Relaxed surfaces of Hf3CuSi3 (C2/m)

Miller indices refer to the conventional cell with roughly a = 9.9 Å, b = 3.8 Å, c = 12.9 Å, beta = 109.8°. A slab's termination, or an adsorbate's site, needn't be the most stable one. Unless it was free, the lattice is the bulk crystal's, which may come from another functional.

A (010) slab (10 Cu, 30 Hf and 30 Si atoms), relaxed in RPBE:
70
Lattice="9.9801 0 0 -4.4131 12.2384 0 0 0 22.656" pbc="T T F"
Si 1.591 5.496 7.281
Si 3.976 6.743 7.281
Si 5.778 0.924 7.387
Si 4.269 2.809 7.415
Cu 5.625 4.892 7.365
Cu -0.058 7.347 7.365
Si 1.298 9.429 7.415
Si -0.211 11.314 7.387
Hf -1.337 4.765 7.532
Hf 6.904 7.473 7.532
Hf 8.574 0.898 7.676
Hf 1.488 2.756 7.659
Hf 4.079 9.482 7.659
Hf -3.007 11.34 7.676
Hf 3.508 4.62 9.319
Hf 2.059 7.618 9.319
Hf 3.545 0.947 9.428
Hf 6.448 2.766 9.382
Si -0.745 2.852 9.397
Cu 0.636 4.876 9.411
Si 6.678 5.548 9.396
Si -1.111 6.691 9.396
Cu 4.931 7.362 9.411
Si 6.312 9.387 9.397
Hf -0.881 9.472 9.382
Hf 2.022 11.292 9.428
Si 0.791 0.941 9.493
Si 4.776 11.297 9.493
Si 5.785 0.944 11.328
Hf 8.529 0.987 11.328
Hf 1.466 2.808 11.328
Si 4.243 2.834 11.328
Hf -1.492 4.629 11.328
Cu 5.58 4.801 11.328
Si 1.696 5.598 11.328
Si 3.871 6.641 11.328
Cu -0.013 7.438 11.328
Hf 7.059 7.609 11.328
Si 1.324 9.404 11.328
Hf 4.102 9.431 11.328
Hf -2.962 11.252 11.328
Si -0.218 11.294 11.328
Si 0.791 0.941 13.163
Hf 3.545 0.947 13.228
Cu 0.636 4.876 13.245
Cu 4.931 7.362 13.245
Hf 2.022 11.292 13.228
Si 4.776 11.297 13.163
Hf 6.448 2.766 13.274
Si -0.745 2.852 13.259
Hf 3.508 4.62 13.337
Si 6.678 5.548 13.26
Si -1.111 6.691 13.26
Hf 2.059 7.618 13.337
Si 6.312 9.387 13.259
Hf -0.881 9.472 13.274
Hf 8.574 0.898 14.98
Hf 1.488 2.756 14.997
Hf 4.079 9.482 14.997
Hf -3.007 11.34 14.98
Hf -1.337 4.765 15.124
Hf 6.904 7.473 15.124
Si 4.269 2.809 15.241
Si 1.298 9.429 15.241
Si 5.778 0.924 15.269
Cu 5.625 4.892 15.291
Cu -0.058 7.347 15.291
Si -0.211 11.314 15.269
Si 1.591 5.496 15.375
Si 3.976 6.743 15.375

A (010) slab with H added as an adsorbate (10 Cu, 1 H, 30 Hf and 30 Si atoms), relaxed in RPBE with the first 42 atoms held:
71
Lattice="9.9801 0 0 -4.4131 12.2384 0 0 0 22.656" pbc="T T F"
Si 1.591 5.496 6.031
Si 3.976 6.743 6.031
Si 5.778 0.924 6.137
Cu 5.625 4.892 6.115
Cu -0.058 7.347 6.115
Si -0.211 11.314 6.137
Si 4.269 2.809 6.165
Si 1.298 9.429 6.165
Hf -1.337 4.765 6.282
Hf 6.904 7.473 6.282
Hf 8.574 0.898 6.426
Hf 1.488 2.756 6.409
Hf 4.079 9.482 6.409
Hf -3.007 11.34 6.426
Hf 6.448 2.766 8.132
Si -0.745 2.852 8.147
Hf 3.508 4.62 8.069
Si 6.678 5.548 8.146
Si -1.111 6.691 8.146
Hf 2.059 7.618 8.069
Si 6.312 9.387 8.147
Hf -0.881 9.472 8.132
Si 0.791 0.941 8.243
Hf 3.545 0.947 8.178
Cu 0.636 4.876 8.161
Cu 4.931 7.362 8.161
Hf 2.022 11.292 8.178
Si 4.776 11.297 8.243
Si 5.785 0.944 10.078
Hf 8.529 0.987 10.078
Hf 1.466 2.808 10.078
Si 4.243 2.834 10.078
Hf -1.492 4.629 10.078
Cu 5.58 4.801 10.078
Si 1.696 5.598 10.078
Si 3.871 6.641 10.078
Cu -0.013 7.438 10.078
Hf 7.059 7.609 10.078
Si 1.324 9.404 10.078
Hf 4.102 9.431 10.078
Hf -2.962 11.252 10.078
Si -0.218 11.294 10.078
Si 0.8 0.936 11.921
Si 4.773 11.295 11.866
Hf 3.55 0.952 11.98
Si -0.756 2.836 12.028
Hf 6.438 2.769 12.032
Cu 0.63 4.86 11.991
Si 6.675 5.55 12.01
Si -1.106 6.689 12.012
Cu 4.925 7.385 11.995
Si 6.32 9.391 12.015
Hf -0.875 9.472 12.026
Hf 2.032 11.293 11.978
Hf 3.509 4.629 12.09
Hf 2.043 7.611 12.095
Hf 8.597 0.836 13.734
Hf 1.5 2.768 13.746
Hf -3.038 11.332 13.738
Hf 4.091 9.537 13.768
Hf -1.333 4.766 13.877
Hf 6.909 7.47 13.871
Si 5.789 0.917 14.03
Si 4.275 2.813 13.988
Cu 5.612 4.912 14.043
Cu -0.061 7.354 14.048
Si 1.307 9.439 13.995
Si -0.219 11.321 14.009
Si 1.584 5.499 14.116
Si 3.98 6.787 14.12
H 5.05 11.272 14.752

A (010) slab with H added as an adsorbate (10 Cu, 1 H, 30 Hf and 30 Si atoms), relaxed in RPBE with the first 42 atoms held:
71
Lattice="9.9801 0 0 -4.4131 12.2384 0 0 0 22.656" pbc="T T F"
Si 1.591 5.496 6.031
Si 3.976 6.743 6.031
Si 5.778 0.924 6.137
Cu 5.625 4.892 6.115
Cu -0.058 7.347 6.115
Si -0.211 11.314 6.137
Si 4.269 2.809 6.165
Si 1.298 9.429 6.165
Hf -1.337 4.765 6.282
Hf 6.904 7.473 6.282
Hf 8.574 0.898 6.426
Hf 1.488 2.756 6.409
Hf 4.079 9.482 6.409
Hf -3.007 11.34 6.426
Hf 6.448 2.766 8.132
Si -0.745 2.852 8.147
Hf 3.508 4.62 8.069
Si 6.678 5.548 8.146
Si -1.111 6.691 8.146
Hf 2.059 7.618 8.069
Si 6.312 9.387 8.147
Hf -0.881 9.472 8.132
Si 0.791 0.941 8.243
Hf 3.545 0.947 8.178
Cu 0.636 4.876 8.161
Cu 4.931 7.362 8.161
Hf 2.022 11.292 8.178
Si 4.776 11.297 8.243
Si 5.785 0.944 10.078
Hf 8.529 0.987 10.078
Hf 1.466 2.808 10.078
Si 4.243 2.834 10.078
Hf -1.492 4.629 10.078
Cu 5.58 4.801 10.078
Si 1.696 5.598 10.078
Si 3.871 6.641 10.078
Cu -0.013 7.438 10.078
Hf 7.059 7.609 10.078
Si 1.324 9.404 10.078
Hf 4.102 9.431 10.078
Hf -2.962 11.252 10.078
Si -0.218 11.294 10.078
Si 0.791 0.938 11.916
Si 4.776 11.3 11.915
Hf 3.54 0.942 11.977
Si -0.747 2.847 11.992
Hf 6.444 2.768 12.03
Cu 0.619 4.875 11.978
Si 6.679 5.542 12.021
Si -1.112 6.696 12.021
Cu 4.948 7.361 11.979
Si 6.314 9.39 11.992
Hf -0.877 9.471 12.03
Hf 2.027 11.296 11.976
Hf 3.481 4.617 12.09
Hf 2.085 7.622 12.091
Hf 8.568 0.915 13.724
Hf 1.465 2.757 13.748
Hf 4.103 9.482 13.748
Hf -3 11.322 13.725
Hf -1.338 4.758 13.88
Hf 6.904 7.479 13.881
Si 5.773 0.927 14.023
Si 4.236 2.786 13.989
Cu 5.529 4.854 13.985
Cu 0.037 7.39 13.987
Si 1.333 9.456 13.988
Si -0.205 11.313 14.023
Si 1.547 5.472 14.109
Si 4.015 6.766 14.109
H 7.765 6.112 15.094
